Relaxed crystal structures

B2Se3 (R32), relaxed in r2SCAN:
{"group": "R32", "cell": {"a": 11.579, "c": 12.564}, "sites": [["B", "18f", 0.5217, 0.1656, 0.0041], ["Se", "18f", 0.6902, 0.1703, 0.0058], ["Se", "9d", 0.3488, 0, 0]]}

Hf2Se3 (Fddd), relaxed in r2SCAN:
{"group": "Fddd", "origin": 2, "cell": {"a": 10.626, "b": 7.56, "c": 22.371}, "sites": [["Hf", "16g", 0.125, 0.125, 0.0388], ["Hf", "16g", 0.125, 0.125, 0.3719], ["Se", "16f", 0.125, 0.3785, 0.125], ["Se", "32h", 0.1312, 0.3655, 0.4601]]}
